Relaxed crystal structures

CoGa3 (P42/mnm), relaxed in r2SCAN+rVV10:
{"group": "P4_2/mnm", "cell": {"a": 6.162, "c": 6.369}, "sites": [["Co", "4f", 0.3446, 0.3446, 0], ["Ga", "4c", 0, 0.5, 0], ["Ga", "8j", 0.1517, 0.1517, 0.2567]]}

CoGaAl2 (P42/mnm), relaxed in r2SCAN+rVV10:
{"group": "P4_2/mnm", "cell": {"a": 6.156, "c": 6.309}, "sites": [["Co", "4f", 0.3488, 0.3488, 0], ["Ga", "4c", 0, 0.5, 0], ["Al", "8j", 0.156, 0.156, 0.2583]]}

Co4Zn3Ga7 (P63/mmc), relaxed in r2SCAN+rVV10:
{"group": "P6_3/mmc", "cell": {"a": 7.576, "c": 7.538}, "sites": [["Co", "2d", "1/3", "2/3", 0.75], ["Co", "6h", 0.1201, 0.2402, 0.25], ["Ga", "2a", 0, 0, 0], ["Zn", "6h", 0.4592, 0.9184, 0.25], ["Ga", "12k", 0.196, 0.392, 0.9439]]}

FeNiGa6 (Pmn21), relaxed in r2SCAN+rVV10:
{"group": "Pmn2_1", "cell": {"a": 6.398, "b": 6.222, "c": 6.182}, "sites": [["Fe", "2a", 0, 0.096, 0.345], ["Ni", "2a", 0, 0.4071, 0.6537], ["Ga", "2a", 0, 0.2692, 0.0051], ["Ga", "2a", 0, 0.7397, 0.4604], ["Ga", "4b", 0.2607, 0.9156, 0.1445], ["Ga", "4b", 0.253, 0.6049, 0.8448]]}

FeGa2Ge (P42nm), relaxed in r2SCAN+rVV10:
{"group": "P4_2nm", "cell": {"a": 6.183, "c": 6.418}, "sites": [["Fe", "4c", 0.342, 0.342, 0], ["Ga", "4b", 0, 0.5, -0.0233], ["Ge", "4c", 0.1415, 0.1415, 0.2431], ["Ga", "4c", 0.1527, 0.1527, 0.7346]]}

CoNiZnGa5 (Pmn21), relaxed in r2SCAN+rVV10:
{"group": "Pmn2_1", "cell": {"a": 6.222, "b": 6.158, "c": 6.275}, "sites": [["Co", "2a", 0, 0.0937, 0.344], ["Ni", "2a", 0, 0.4041, 0.6386], ["Zn", "2a", 0, 0.2631, -0.0041], ["Ga", "2a", 0, 0.7373, 0.4583], ["Ga", "4b", 0.26, 0.9133, 0.1433], ["Ga", "4b", 0.2485, 0.6093, 0.8335]]}

Co2ZnGa4Ge (P42/m), relaxed in rev-vdW-DF2:
{"group": "P4_2/m", "cell": {"a": 5.914, "c": 7.853}, "sites": [["Co", "4j", 0.3848, 0.3616, 0], ["Zn", "2c", 0, 0.5, 0], ["Ge", "2d", 0, 0.5, 0.5], ["Ga", "8k", 0.246, 0.2407, 0.2737]]}

Co2ZnGa4Ge (P42/m), relaxed in r2SCAN+rVV10:
{"group": "P4_2/m", "cell": {"a": 6.149, "c": 6.351}, "sites": [["Co", "4j", 0.3551, 0.8363, 0], ["Zn", "2a", 0, 0, 0], ["Ge", "2b", 0.5, 0.5, 0], ["Ga", "8k", 0.1411, 0.665, 0.2566]]}

Co2ZnGa4Ge (P2), relaxed in r2SCAN+rVV10:
{"group": "P2", "cell": {"a": 6.201, "b": 6.228, "c": 6.2, "beta": 90.79}, "sites": [["Co", "2e", 0.3497, 0, 0.3389], ["Co", "2e", 0.157, 0.4921, 0.854], ["Zn", "1b", 0, -0.027, 0.5], ["Zn", "1b", 0, 0.4901, 0.5], ["Ga", "1c", 0.5, -0.0264, 0], ["Ga", "1c", 0.5, 0.4841, 0], ["Ge", "2e", 0.1366, 0.2422, 0.1554], ["Ga", "2e", 0.1484, 0.7337, 0.1616], ["Ga", "2e", 0.3445, 0.7434, 0.6402], ["Ga", "2e", 0.341, 0.2387, 0.6455]]}

Co2ZnGa4Ge (Pm), relaxed in rev-vdW-DF2:
{"group": "Pm", "cell": {"a": 6.27, "b": 6.316, "c": 6.273, "beta": 90.53}, "sites": [["Co", "1a", 0.345, 0, 0.334], ["Co", "1a", 0.6463, 0, 0.6548], ["Co", "1b", 0.1608, 0.5, 0.8551], ["Co", "1b", 0.8464, 0.5, 0.1494], ["Zn", "1a", 0.0005, 0, 0.5079], ["Zn", "1b", 0.013, 0.5, 0.4981], ["Ga", "1a", 0.5177, 0, 0.0023], ["Ga", "1b", 0.502, 0.5, 0.0062], ["Ge", "2c", 0.1414, 0.254, 0.1537], ["Ga", "2c", 0.8529, 0.259, 0.8336], ["Ga", "2c", 0.3427, 0.2439, 0.6469], ["Ga", "2c", 0.66, 0.2473, 0.3578]]}

Co2ZnGa4Ge (P-1), relaxed in rev-vdW-DF2:
{"group": "P-1", "cell": {"a": 6.269, "b": 6.274, "c": 6.307, "alpha": 89.12, "beta": 89.07, "gamma": 90.59}, "sites": [["Co", "2i", 0.3492, 0.3396, 0.007], ["Co", "2i", 0.1566, 0.8531, 0.4997], ["Zn", "1c", 0, 0.5, 0], ["Zn", "1g", 0, 0.5, 0.5], ["Ga", "1d", 0.5, 0, 0], ["Ga", "1f", 0.5, 0, 0.5], ["Ge", "2i", 0.138, 0.1531, 0.2536], ["Ga", "2i", 0.1504, 0.1661, 0.7427], ["Ga", "2i", 0.3421, 0.6416, 0.7521], ["Ga", "2i", 0.341, 0.6459, 0.2451]]}

Co2ZnGa4Ge (Cmm2), relaxed in r2SCAN+rVV10:
{"group": "Cmm2", "cell": {"a": 8.775, "b": 8.782, "c": 6.226}, "sites": [["Co", "4d", 0.3414, 0, 0], ["Co", "4e", 0, 0.1496, 0.488], ["Ga", "4c", 0.25, 0.25, 0.971], ["Zn", "4c", 0.25, 0.25, 0.4931], ["Ge", "4d", 0.157, 0, 0.2627], ["Ga", "4d", 0.153, 0, 0.7319], ["Ga", "4e", 0, 0.3546, 0.7327], ["Ga", "4e", 0, 0.3475, 0.2411]]}

MgCo2Ga4Ge (P2), relaxed in rev-vdW-DF2:
{"group": "P2", "cell": {"a": 6.625, "b": 6.132, "c": 6.234, "beta": 90.63}, "sites": [["Co", "2e", 0.3559, 0, 0.3375], ["Co", "2e", 0.14, 0.4915, 0.8417], ["Mg", "1b", 0, -0.0081, 0.5], ["Ga", "1b", 0, 0.4951, 0.5], ["Ga", "1c", 0.5, -0.0237, 0], ["Mg", "1c", 0.5, 0.4817, 0], ["Ge", "2e", 0.1493, 0.2371, 0.1363], ["Ga", "2e", 0.156, 0.7406, 0.1448], ["Ga", "2e", 0.3482, 0.7413, 0.64], ["Ga", "2e", 0.3475, 0.247, 0.6411]]}

Co4CuGa9Ge2 (P2), relaxed in rev-vdW-DF2:
{"group": "P2", "cell": {"a": 6.288, "b": 6.323, "c": 6.22, "beta": 91.19}, "sites": [["Co", "2e", 0.3563, 0, 0.3371], ["Co", "2e", 0.1548, 0.4927, 0.8473], ["Cu", "1b", 0, -0.0398, 0.5], ["Ga", "1b", 0, 0.505, 0.5], ["Ga", "1c", 0.5, -0.014, 0], ["Ga", "1c", 0.5, 0.4818, 0], ["Ge", "2e", 0.1307, 0.2334, 0.1597], ["Ga", "2e", 0.1506, 0.742, 0.1568], ["Ga", "2e", 0.3368, 0.7584, 0.6458], ["Ga", "2e", 0.3291, 0.2283, 0.644]]}

Co2ZnGa4Si (P2), relaxed in r2SCAN+rVV10:
{"group": "P2", "cell": {"a": 6.181, "b": 6.112, "c": 6.176, "beta": 91.24}, "sites": [["Co", "2e", 0.3463, 0, 0.3357], ["Co", "2e", 0.1532, 0.4793, 0.8582], ["Zn", "1b", 0, -0.0196, 0.5], ["Zn", "1b", 0, 0.4626, 0.5], ["Ga", "1c", 0.5, -0.0337, 0], ["Ga", "1c", 0.5, 0.4694, 0], ["Si", "2e", 0.1308, 0.2242, 0.1419], ["Ga", "2e", 0.1455, 0.7268, 0.165], ["Ga", "2e", 0.3431, 0.7341, 0.6366], ["Ga", "2e", 0.346, 0.2388, 0.6431]]}

MgNiGa2 (Cmcm), relaxed in r2SCAN+rVV10:
{"group": "Cmcm", "cell": {"a": 3.883, "b": 9.077, "c": 6.843}, "sites": [["Mg", "4c", 0, 0.0669, 0.25], ["Ni", "4c", 0, 0.7829, 0.25], ["Ga", "8f", 0, 0.3555, 0.054]]}
